Relaxed structures from a DFT study of SiMe2Cl2 adsorbed on bare Cu(111)

They can include metastable forms and reference structures, such as a clean host or a free molecule. Learned potentials proposed many of the starting structures, and made any amorphous part.

A slab (C2Cl2Cu64H6Si), relaxed in r2SCAN+rVV10 with the first 32 atoms held:
75
Lattice="10.07 0 0 -5.035 8.7209 0 0 0 27" pbc="T T F"
Cu 0 1.454 5
Cu 2.518 1.454 5
Cu 5.035 1.454 5
Cu 7.553 1.454 5
Cu -1.259 3.634 5
Cu 1.259 3.634 5
Cu 3.776 3.634 5
Cu 6.294 3.634 5
Cu -2.518 5.814 5
Cu 0 5.814 5
Cu 2.518 5.814 5
Cu 5.035 5.814 5
Cu -3.776 7.994 5
Cu -1.259 7.994 5
Cu 1.259 7.994 5
Cu 3.776 7.994 5
Cu 1.259 0.727 7.056
Cu 3.776 0.727 7.056
Cu 6.294 0.727 7.056
Cu 8.811 0.727 7.056
Cu 0 2.907 7.056
Cu 2.518 2.907 7.056
Cu 5.035 2.907 7.056
Cu 7.553 2.907 7.056
Cu -1.259 5.087 7.056
Cu 1.259 5.087 7.056
Cu 3.776 5.087 7.056
Cu 6.294 5.087 7.056
Cu -2.518 7.267 7.056
Cu 0 7.267 7.056
Cu 2.518 7.267 7.056
Cu 5.035 7.267 7.056
Cu 2.479 0.021 9.092
Cu 4.996 0.022 9.093
Cu 7.515 0.022 9.096
Cu 10.035 0.02 9.091
Cu 1.222 2.205 9.104
Cu 3.739 2.201 9.094
Cu 6.256 2.202 9.096
Cu 8.773 2.202 9.096
Cu -0.035 4.378 9.102
Cu 2.476 4.384 9.116
Cu 4.998 4.382 9.094
Cu 7.513 4.383 9.094
Cu -1.299 6.564 9.088
Cu 1.226 6.562 9.102
Cu 3.736 6.56 9.104
Cu 6.256 6.563 9.092
Cu -0.053 1.473 11.117
Cu 2.476 1.473 11.12
Cu 4.988 1.481 11.13
Cu 7.502 1.483 11.13
Cu -1.317 3.66 11.121
Cu 3.739 3.655 11.12
Cu 6.247 3.661 11.13
Cu -2.566 5.842 11.124
Cu -0.057 5.847 11.106
Cu 4.998 5.84 11.12
Cu -3.822 8.02 11.127
Cu -1.307 8.022 11.124
Cu 1.206 8.031 11.121
Cu 3.733 8.03 11.117
Cu 1.206 3.657 11.156
Cu 2.471 5.847 11.156
H -0.601 6.169 13.607
Cl 1.055 3.279 14.064
Cl 2.73 6.155 14.063
C -0.404 6.054 14.679
Si 1.168 5.139 14.966
H -1.247 5.515 15.118
H -0.353 7.053 15.119
C 1.61 4.882 16.741
H 2.55 4.337 16.831
H 0.829 4.311 17.246
H 1.719 5.844 17.246

A slab (C2Cl2Cu64H6Si), relaxed in r2SCAN+rVV10 with the first 32 atoms held:
75
Lattice="10.07 0 0 -5.035 8.7209 0 0 0 27" pbc="T T F"
Cu 0 1.454 5
Cu 2.518 1.454 5
Cu 5.035 1.454 5
Cu 7.553 1.454 5
Cu -1.259 3.634 5
Cu 1.259 3.634 5
Cu 3.776 3.634 5
Cu 6.294 3.634 5
Cu -2.518 5.814 5
Cu 0 5.814 5
Cu 2.518 5.814 5
Cu 5.035 5.814 5
Cu -3.776 7.994 5
Cu -1.259 7.994 5
Cu 1.259 7.994 5
Cu 3.776 7.994 5
Cu 1.259 0.727 7.056
Cu 3.776 0.727 7.056
Cu 6.294 0.727 7.056
Cu 8.811 0.727 7.056
Cu 0 2.907 7.056
Cu 2.518 2.907 7.056
Cu 5.035 2.907 7.056
Cu 7.553 2.907 7.056
Cu -1.259 5.087 7.056
Cu 1.259 5.087 7.056
Cu 3.776 5.087 7.056
Cu 6.294 5.087 7.056
Cu -2.518 7.267 7.056
Cu 0 7.267 7.056
Cu 2.518 7.267 7.056
Cu 5.035 7.267 7.056
Cu 2.483 0.02 9.091
Cu 4.998 0.021 9.092
Cu 7.514 0.022 9.093
Cu 10.033 0.022 9.096
Cu 1.221 2.202 9.097
Cu 3.74 2.205 9.104
Cu 6.257 2.201 9.094
Cu 8.774 2.202 9.096
Cu -0.038 4.383 9.094
Cu 2.483 4.378 9.102
Cu 4.994 4.385 9.115
Cu 7.516 4.382 9.094
Cu -1.295 6.563 9.092
Cu 1.22 6.563 9.089
Cu 3.744 6.562 9.102
Cu 6.254 6.561 9.104
Cu -0.049 1.483 11.131
Cu 2.466 1.474 11.119
Cu 4.995 1.473 11.12
Cu 7.507 1.48 11.13
Cu -1.304 3.66 11.13
Cu 1.203 3.66 11.122
Cu 6.258 3.655 11.119
Cu -2.552 5.84 11.118
Cu -0.046 5.842 11.125
Cu 2.463 5.846 11.108
Cu -3.818 8.031 11.117
Cu -1.303 8.021 11.126
Cu 1.212 8.022 11.125
Cu 3.725 8.031 11.121
Cu 3.726 3.658 11.155
Cu 4.99 5.847 11.156
H 2.009 6.176 13.613
Cl 3.635 3.275 14.092
Cl 5.341 6.132 14.051
C 2.211 6.074 14.686
Si 3.773 5.142 14.973
H 1.364 5.553 15.138
H 2.28 7.078 15.11
C 4.224 4.901 16.749
H 5.156 4.342 16.838
H 4.352 5.868 17.239
H 3.438 4.349 17.267

A slab (C2Cl2Cu64H6Si), relaxed in r2SCAN+rVV10 with the first 32 atoms held:
75
Lattice="10.07 0 0 -5.035 8.7209 0 0 0 27" pbc="T T F"
Cu 0 1.454 5
Cu 2.518 1.454 5
Cu 5.035 1.454 5
Cu 7.553 1.454 5
Cu -1.259 3.634 5
Cu 1.259 3.634 5
Cu 3.776 3.634 5
Cu 6.294 3.634 5
Cu -2.518 5.814 5
Cu 0 5.814 5
Cu 2.518 5.814 5
Cu 5.035 5.814 5
Cu -3.776 7.994 5
Cu -1.259 7.994 5
Cu 1.259 7.994 5
Cu 3.776 7.994 5
Cu 1.259 0.727 7.056
Cu 3.776 0.727 7.056
Cu 6.294 0.727 7.056
Cu 8.811 0.727 7.056
Cu 0 2.907 7.056
Cu 2.518 2.907 7.056
Cu 5.035 2.907 7.056
Cu 7.553 2.907 7.056
Cu -1.259 5.087 7.056
Cu 1.259 5.087 7.056
Cu 3.776 5.087 7.056
Cu 6.294 5.087 7.056
Cu -2.518 7.267 7.056
Cu 0 7.267 7.056
Cu 2.518 7.267 7.056
Cu 5.035 7.267 7.056
Cu 2.491 0.021 9.086
Cu 5.018 0.013 9.102
Cu 7.508 0.013 9.097
Cu 10.041 0.021 9.084
Cu 1.226 2.201 9.09
Cu 3.765 2.189 9.106
Cu 6.262 2.226 9.095
Cu 8.762 2.191 9.105
Cu -0.027 4.381 9.082
Cu 2.485 4.379 9.084
Cu 5.013 4.382 9.112
Cu 7.515 4.381 9.114
Cu -1.308 6.548 9.115
Cu 1.225 6.584 9.109
Cu 3.761 6.55 9.113
Cu 6.265 6.554 9.116
Cu -0.04 1.48 11.12
Cu 2.476 1.481 11.119
Cu -1.265 3.649 11.095
Cu 3.704 3.644 11.097
Cu 1.217 3.654 11.128
Cu -0.036 5.825 11.105
Cu 2.469 5.824 11.104
Cu -1.31 8.031 11.095
Cu 3.747 8.036 11.098
Cu -3.814 8.059 11.104
Cu 5.014 1.47 11.158
Cu 7.489 1.479 11.151
Cu 6.25 3.632 11.171
Cu -2.52 5.865 11.181
Cu 4.956 5.864 11.173
Cu 1.221 8.01 11.229
Cl 6.245 5.136 13.031
Si 6.31 1.079 13.257
Cl 1.273 7.679 13.743
H 3.871 1.199 13.85
H 8.732 1.229 13.893
H 4.687 2.753 14.099
H 7.897 2.776 14.114
C 4.792 1.67 14.197
C 7.801 1.693 14.223
H 4.934 1.425 15.255
H 7.645 1.459 15.281

A slab (C2Cl2Cu64H6Si), relaxed in rev-vdW-DF2 with the first 32 atoms held:
75
Lattice="10.204 0 0 -5.102 8.8369 0 0 0 27.3591" pbc="T T F"
Cu 0 1.473 5.066
Cu 2.551 1.473 5.066
Cu 5.102 1.473 5.066
Cu 7.653 1.473 5.066
Cu -1.276 3.682 5.066
Cu 1.276 3.682 5.066
Cu 3.826 3.682 5.066
Cu 6.378 3.682 5.066
Cu -2.551 5.891 5.066
Cu 0 5.891 5.066
Cu 2.551 5.891 5.066
Cu 5.102 5.891 5.066
Cu -3.826 8.1 5.066
Cu -1.276 8.1 5.066
Cu 1.276 8.1 5.066
Cu 3.826 8.1 5.066
Cu 1.276 0.737 7.15
Cu 3.826 0.737 7.15
Cu 6.378 0.737 7.15
Cu 8.928 0.737 7.15
Cu 0 2.946 7.15
Cu 2.551 2.946 7.15
Cu 5.102 2.946 7.15
Cu 7.653 2.946 7.15
Cu -1.276 5.155 7.15
Cu 1.276 5.155 7.15
Cu 3.826 5.155 7.15
Cu 6.378 5.155 7.15
Cu -2.551 7.364 7.15
Cu 0 7.364 7.15
Cu 2.552 7.364 7.15
Cu 5.102 7.364 7.15
Cu 2.517 0.019 9.213
Cu 5.067 0.021 9.213
Cu 7.619 0.021 9.215
Cu 10.172 0.019 9.211
Cu 1.242 2.231 9.22
Cu 3.793 2.228 9.214
Cu 6.343 2.229 9.216
Cu 8.894 2.229 9.216
Cu -0.032 4.435 9.218
Cu 2.515 4.44 9.228
Cu 5.069 4.438 9.214
Cu 7.618 4.439 9.213
Cu -1.312 6.649 9.208
Cu 1.246 6.648 9.218
Cu 3.791 6.646 9.22
Cu 6.344 6.648 9.213
Cu -0.045 1.492 11.269
Cu 2.514 1.491 11.271
Cu 5.061 1.496 11.28
Cu 7.61 1.498 11.279
Cu -1.324 3.706 11.272
Cu 1.231 3.704 11.293
Cu 3.792 3.702 11.271
Cu 6.337 3.706 11.28
Cu -2.592 5.916 11.274
Cu -0.047 5.919 11.255
Cu 2.51 5.919 11.293
Cu 5.068 5.914 11.271
Cu -3.866 8.124 11.277
Cu -1.317 8.125 11.274
Cu 1.231 8.131 11.271
Cu 3.788 8.13 11.269
H -0.525 6.255 13.835
Cl 1.08 3.336 14.387
Cl 2.806 6.206 14.38
C -0.359 6.158 14.921
Si 1.201 5.219 15.267
H -0.301 7.171 15.348
H -1.226 5.636 15.353
C 1.594 4.987 17.068
H 2.529 4.424 17.193
H 0.783 4.435 17.565
H 1.707 5.965 17.56

A slab (C2Cl2Cu64H6Si), relaxed in vdW-DF2 with the first 32 atoms held:
75
Lattice="10.6168 0 0 -5.3084 9.1944 0 0 0 28.4661" pbc="T T F"
Cu 0 1.533 5.271
Cu 2.655 1.533 5.271
Cu 5.308 1.533 5.271
Cu 7.963 1.533 5.271
Cu -1.327 3.831 5.271
Cu 1.327 3.831 5.271
Cu 3.981 3.831 5.271
Cu 6.636 3.831 5.271
Cu -2.655 6.13 5.271
Cu 0 6.13 5.271
Cu 2.655 6.13 5.271
Cu 5.308 6.13 5.271
Cu -3.981 8.428 5.271
Cu -1.327 8.428 5.271
Cu 1.327 8.428 5.271
Cu 3.981 8.428 5.271
Cu 1.327 0.766 7.439
Cu 3.981 0.766 7.439
Cu 6.636 0.766 7.439
Cu 9.289 0.766 7.439
Cu 0 3.065 7.439
Cu 2.655 3.065 7.439
Cu 5.308 3.065 7.439
Cu 7.963 3.065 7.439
Cu -1.327 5.363 7.439
Cu 1.327 5.363 7.439
Cu 3.981 5.363 7.439
Cu 6.636 5.363 7.439
Cu -2.655 7.662 7.439
Cu 0 7.662 7.439
Cu 2.655 7.662 7.439
Cu 5.308 7.662 7.439
Cu 2.63 0.013 9.586
Cu 5.284 0.015 9.586
Cu 7.939 0.015 9.588
Cu 10.594 0.013 9.586
Cu 1.304 2.312 9.59
Cu 3.958 2.312 9.588
Cu 6.611 2.312 9.589
Cu 9.265 2.311 9.588
Cu -0.023 4.608 9.586
Cu 2.63 4.611 9.594
Cu 5.285 4.611 9.588
Cu 7.937 4.611 9.586
Cu -1.354 6.911 9.581
Cu 1.306 6.911 9.586
Cu 3.958 6.909 9.591
Cu 6.611 6.91 9.587
Cu -0.026 1.543 11.738
Cu 2.633 1.542 11.739
Cu 5.285 1.546 11.746
Cu 7.937 1.547 11.746
Cu -1.356 3.844 11.737
Cu 1.301 3.844 11.745
Cu 3.961 3.843 11.739
Cu 6.612 3.845 11.746
Cu -2.679 6.143 11.74
Cu -0.029 6.146 11.72
Cu 2.63 6.146 11.745
Cu 5.288 6.143 11.741
Cu -4.004 8.441 11.745
Cu -1.352 8.442 11.741
Cu 1.301 8.445 11.739
Cu 3.959 8.445 11.739
H -0.523 6.302 14.482
Cl 1.22 3.474 15.22
Cl 2.775 6.486 15.273
C -0.439 6.232 15.57
H -1.296 5.664 15.942
H -0.483 7.245 15.98
Si 1.16 5.398 16.065
C 1.406 5.235 17.915
H 2.352 4.742 18.14
H 0.596 4.646 18.351
H 1.409 6.223 18.383

The free adsorbate (C2Cl2H6Si), relaxed in rev-vdW-DF2:
11
C2Cl2H6Si
Si 0.209 -0.345 0.477
C 0.985 -0.384 -1.21
H 0.248 -0.708 -1.96
H 1.349 0.617 -1.485
H 1.833 -1.081 -1.233
C -1.24 0.807 0.627
H -0.932 1.838 0.399
H -1.653 0.785 1.644
H -2.034 0.514 -0.076
Cl 1.651 0.218 1.855
Cl -0.415 -2.261 0.962

The free adsorbate (C2Cl2H6Si), relaxed in vdW-DF2:
11
C2Cl2H6Si
Si 0.21 -0.347 0.481
C 0.991 -0.386 -1.221
H 0.259 -0.707 -1.965
H 1.351 0.609 -1.494
H 1.835 -1.076 -1.247
C -1.25 0.814 0.63
H -0.943 1.838 0.403
H -1.662 0.795 1.64
H -2.037 0.523 -0.069
Cl 1.668 0.222 1.873
Cl -0.421 -2.285 0.969

A slab (C2Cl2Cu64H6Si), relaxed in rev-vdW-DF2 with the first 32 atoms held:
75
Lattice="10.204 0 0 -5.102 8.8369 0 0 0 27.3591" pbc="T T F"
Cu 0 1.473 5.066
Cu 2.551 1.473 5.066
Cu 5.102 1.473 5.066
Cu 7.653 1.473 5.066
Cu -1.276 3.682 5.066
Cu 1.276 3.682 5.066
Cu 3.826 3.682 5.066
Cu 6.378 3.682 5.066
Cu -2.551 5.891 5.066
Cu 0 5.891 5.066
Cu 2.551 5.891 5.066
Cu 5.102 5.891 5.066
Cu -3.826 8.1 5.066
Cu -1.276 8.1 5.066
Cu 1.276 8.1 5.066
Cu 3.826 8.1 5.066
Cu 1.276 0.737 7.15
Cu 3.826 0.737 7.15
Cu 6.378 0.737 7.15
Cu 8.928 0.737 7.15
Cu 0 2.946 7.15
Cu 2.551 2.946 7.15
Cu 5.102 2.946 7.15
Cu 7.653 2.946 7.15
Cu -1.276 5.155 7.15
Cu 1.276 5.155 7.15
Cu 3.826 5.155 7.15
Cu 6.378 5.155 7.15
Cu -2.551 7.364 7.15
Cu 0 7.364 7.15
Cu 2.552 7.364 7.15
Cu 5.102 7.364 7.15
Cu 2.527 0.019 9.204
Cu 5.088 0.011 9.222
Cu 7.61 0.013 9.217
Cu 10.177 0.019 9.201
Cu 1.246 2.228 9.209
Cu 3.82 2.214 9.224
Cu 8.88 2.217 9.225
Cu 6.348 2.253 9.214
Cu -0.024 4.437 9.199
Cu 2.521 4.434 9.201
Cu 5.083 4.439 9.231
Cu 7.618 4.438 9.233
Cu -1.323 6.632 9.234
Cu 3.814 6.635 9.231
Cu 6.352 6.638 9.235
Cu 1.245 6.669 9.225
Cu -1.276 3.693 11.239
Cu 3.759 3.688 11.242
Cu 2.507 5.896 11.25
Cu -1.32 8.134 11.242
Cu 3.8 8.14 11.245
Cu -3.859 8.163 11.25
Cu -0.038 1.496 11.268
Cu 2.517 1.497 11.267
Cu 5.09 1.485 11.309
Cu 7.589 1.495 11.304
Cu 1.239 3.698 11.278
Cu 6.338 3.678 11.313
Cu -2.545 5.942 11.327
Cu -0.031 5.897 11.253
Cu 5.023 5.941 11.318
Cu 1.242 8.104 11.368
Cl 6.334 5.204 13.19
Si 6.402 1.154 13.443
Cl 1.301 7.858 13.92
H 3.951 1.264 14.041
H 8.836 1.3 14.085
H 4.769 2.831 14.3
H 7.995 2.858 14.317
C 4.876 1.74 14.393
C 7.9 1.766 14.42
H 5.022 1.486 15.457
H 7.74 1.522 15.484

A slab (C2Cl2Cu64H6Si), relaxed in vdW-DF2 with the first 32 atoms held:
75
Lattice="10.6168 0 0 -5.3084 9.1944 0 0 0 28.4661" pbc="T T F"
Cu 0 1.533 5.271
Cu 2.655 1.533 5.271
Cu 5.308 1.533 5.271
Cu 7.963 1.533 5.271
Cu -1.327 3.831 5.271
Cu 1.327 3.831 5.271
Cu 3.981 3.831 5.271
Cu 6.636 3.831 5.271
Cu -2.655 6.13 5.271
Cu 0 6.13 5.271
Cu 2.655 6.13 5.271
Cu 5.308 6.13 5.271
Cu -3.981 8.428 5.271
Cu -1.327 8.428 5.271
Cu 1.327 8.428 5.271
Cu 3.981 8.428 5.271
Cu 1.327 0.766 7.439
Cu 3.981 0.766 7.439
Cu 6.636 0.766 7.439
Cu 9.289 0.766 7.439
Cu 0 3.065 7.439
Cu 2.655 3.065 7.439
Cu 5.308 3.065 7.439
Cu 7.963 3.065 7.439
Cu -1.327 5.363 7.439
Cu 1.327 5.363 7.439
Cu 3.981 5.363 7.439
Cu 6.636 5.363 7.439
Cu -2.655 7.662 7.439
Cu 0 7.662 7.439
Cu 2.655 7.662 7.439
Cu 5.308 7.662 7.439
Cu 2.639 0.011 9.573
Cu 5.298 0.011 9.561
Cu 7.944 0.024 9.604
Cu 10.579 0.006 9.589
Cu 1.303 2.31 9.578
Cu 3.967 2.305 9.575
Cu 6.639 2.318 9.627
Cu 9.249 2.296 9.586
Cu -0.016 4.612 9.569
Cu 2.637 4.611 9.569
Cu 5.299 4.607 9.609
Cu 7.929 4.606 9.614
Cu -1.372 6.892 9.61
Cu 1.308 6.913 9.565
Cu 3.977 6.908 9.624
Cu 6.616 6.89 9.613
Cu 2.629 1.546 11.739
Cu 5.263 1.519 11.706
Cu 0 1.557 11.708
Cu -1.295 3.838 11.671
Cu 1.309 3.844 11.74
Cu 3.913 3.811 11.695
Cu -0.001 6.139 11.736
Cu 2.598 6.129 11.72
Cu 1.28 8.425 11.698
Cu -3.986 8.485 11.687
Cu -1.339 8.458 11.724
Cu 6.6 3.764 11.771
Cu -2.599 6.191 11.793
Cu 5.215 6.165 11.765
Cu 3.955 8.438 11.775
Cu 7.961 1.535 11.902
Cl 6.603 5.376 13.699
Si 8.124 1.351 14.259
Cl 3.78 8.629 14.69
H 5.84 0.439 14.797
H -0.365 2.594 14.765
H 5.919 2.195 15.042
H -1.79 3.631 14.978
C -1.391 2.624 15.134
C 6.463 1.254 15.171
H 6.639 1.097 16.24
H -1.382 2.417 16.209
